Relaxed structures: P63/mmc Nb2GaC(0001) on Fddd TiSi2(010)

7 cells of Nb2GaC(0001) on 3 of TiSi2(010), with [1-540] along [30-1]; the film is strained by +2.9% and +0.0% in the plane and −1.4% along its normal. The learned potential PET-MAD placed the film on the substrate, for up to three pairs of terminations. DFT then relaxed up to 6 Å on each side of the interface, with the rest of the substrate held and the rest of the film rigid, and the same atoms of each slab alone.

The interface (14 C, 14 Ga, 28 Nb, 36 Si and 18 Ti atoms), relaxed in r2SCAN+rVV10:
110
Lattice="7.1659 4.2541 0 -7.1659 4.2541 0 0 0 38.4" pbc="T T F"
Si -1.204 2.115 7.049
Si -3.593 6.37 7.049
Si 1.184 6.37 7.049
Ti -7.161 4.252 7.583
Ti -2.383 4.252 7.583
Ti 2.394 4.252 7.583
Si -3.583 2.13 8.325
Si 1.194 2.13 8.325
Si -1.194 6.384 8.325
Si -4.775 4.255 8.729
Si 0.002 4.255 8.729
Si 4.779 4.255 8.729
Ti -1.197 2.128 9.657
Ti 3.581 2.128 9.657
Ti 1.192 6.383 9.657
Si -0.001 0.001 10.339
Si -2.389 4.255 10.339
Si 2.388 4.255 10.339
Si 1.191 2.126 10.897
Si -1.198 6.38 10.897
Si 3.579 6.38 10.897
Ti -4.777 4.255 11.63
Ti 0 4.255 11.63
Ti 4.777 4.255 11.63
Si -1.194 2.127 12.354
Si 3.583 2.127 12.354
Si 1.194 6.381 12.354
Si 0 0 12.976
Si -2.389 4.254 12.976
Si 2.389 4.254 12.976
Ti -3.583 2.127 13.673
Ti 1.19 2.118 13.735
Ti -1.2 6.389 13.716
Si -0.01 4.245 14.407
Si 4.762 4.249 14.398
Si -4.762 4.263 14.432
Si 1.191 6.399 15.014
Si -1.216 2.102 15.06
Si -3.592 6.37 15.061
Ti 2.346 4.256 15.661
Ti -7.144 4.261 15.822
Ti -2.347 4.259 15.752
Si -3.684 2.212 16.206
Si -1.037 6.278 16.287
Si 1.038 2.285 16.41
Si 3.888 4.652 17.547
Ti -3.665 6.321 17.749
Ti -1.194 1.924 17.82
Ti 1.287 6.535 17.757
Si -3.345 3.663 18.049
Si -1.064 4.741 18.129
Si -5.898 4.856 18.117
Si 5.734 3.412 18.166
Si 1.618 4.021 18.171
Nb 3.677 4.861 20.148
Nb 1.619 2.427 20.218
Nb 0.597 5.441 20.241
Nb -2.4 6.122 20.245
Nb -1.518 3.117 20.277
Nb -4.576 3.699 20.252
Nb 6.769 4.326 20.274
C -1.82 1.252 21.448
C 3.33 3.088 21.424
C 2.314 6.08 21.423
C 0.246 3.654 21.455
C -2.84 4.311 21.477
C -5.884 4.902 21.522
C -0.745 6.711 21.468
Nb -4.174 5.525 22.649
Nb -0.105 1.866 22.66
Nb -3.181 2.447 22.657
Nb 5.021 3.693 22.658
Nb 1.967 4.279 22.654
Nb -1.115 4.898 22.685
Nb 0.939 7.311 22.658
Ga 1.632 2.488 24.797
Ga -1.439 3.096 24.797
Ga -4.51 3.704 24.797
Ga 6.751 4.311 24.797
Ga 3.68 4.919 24.797
Ga 0.609 5.527 24.797
Ga -2.462 6.135 24.797
Nb -0.086 1.863 26.936
Nb -3.157 2.471 26.936
Nb 5.033 3.686 26.936
Nb 1.962 4.294 26.936
Nb -1.109 4.902 26.936
Nb -4.18 5.509 26.936
Nb 0.938 7.332 26.936
C -1.796 1.251 28.138
C 3.322 3.074 28.138
C 0.251 3.682 28.138
C -2.82 4.29 28.138
C -5.891 4.897 28.138
C 2.299 6.113 28.138
C -0.773 6.72 28.138
Nb 1.616 2.464 29.343
Nb -1.455 3.071 29.343
Nb -4.526 3.679 29.343
Nb 6.734 4.287 29.343
Nb 3.663 4.895 29.343
Nb 0.592 5.502 29.343
Nb -2.479 6.11 29.343
Ga -0.094 1.846 31.425
Ga -3.165 2.454 31.425
Ga 5.025 3.669 31.425
Ga 1.954 4.277 31.425
Ga -1.117 4.885 31.425
Ga -4.189 5.493 31.425
Ga 0.93 7.316 31.425

The strained slab of P63/mmc Nb2GaC(0001) alone (14 C, 14 Ga and 28 Nb atoms), relaxed in r2SCAN+rVV10:
56
Lattice="7.1659 4.2541 0 -7.1659 4.2541 0 0 0 25.6" pbc="T T F"
Nb 1.596 2.449 7.223
Nb -1.475 3.057 7.223
Nb -4.546 3.664 7.223
Nb 6.715 4.272 7.223
Nb 3.644 4.88 7.223
Nb 0.572 5.488 7.223
Nb -2.499 6.095 7.223
C -1.821 1.236 8.347
C 3.297 3.059 8.347
C 0.227 3.667 8.347
C -2.845 4.274 8.347
C -5.916 4.882 8.347
C 2.274 6.098 8.347
C -0.797 6.705 8.347
Nb -0.122 1.844 9.575
Nb -3.193 2.452 9.575
Nb 4.997 3.667 9.575
Nb 1.926 4.275 9.575
Nb -1.146 4.883 9.575
Nb -4.217 5.49 9.575
Nb 0.902 7.314 9.575
Ga 1.606 2.471 11.723
Ga -1.465 3.079 11.723
Ga -4.536 3.687 11.723
Ga 6.724 4.295 11.723
Ga 3.653 4.902 11.723
Ga 0.582 5.51 11.723
Ga -2.489 6.118 11.723
Nb -0.112 1.846 13.862
Nb -3.183 2.454 13.862
Nb 5.007 3.67 13.862
Nb 1.936 4.277 13.862
Nb -1.136 4.885 13.862
Nb -4.207 5.493 13.862
Nb 0.912 7.316 13.862
C -1.823 1.234 15.064
C 3.296 3.057 15.064
C 0.225 3.665 15.064
C -2.846 4.273 15.064
C -5.917 4.881 15.064
C 2.272 6.096 15.064
C -0.799 6.704 15.064
Nb 1.59 2.447 16.269
Nb -1.481 3.055 16.269
Nb -4.552 3.663 16.269
Nb 6.708 4.27 16.269
Nb 3.637 4.878 16.269
Nb 0.566 5.486 16.269
Nb -2.505 6.093 16.269
Ga -0.12 1.83 18.351
Ga -3.191 2.437 18.351
Ga 4.998 3.653 18.351
Ga 1.928 4.261 18.351
Ga -1.144 4.868 18.351
Ga -4.215 5.476 18.351
Ga 0.904 7.299 18.351
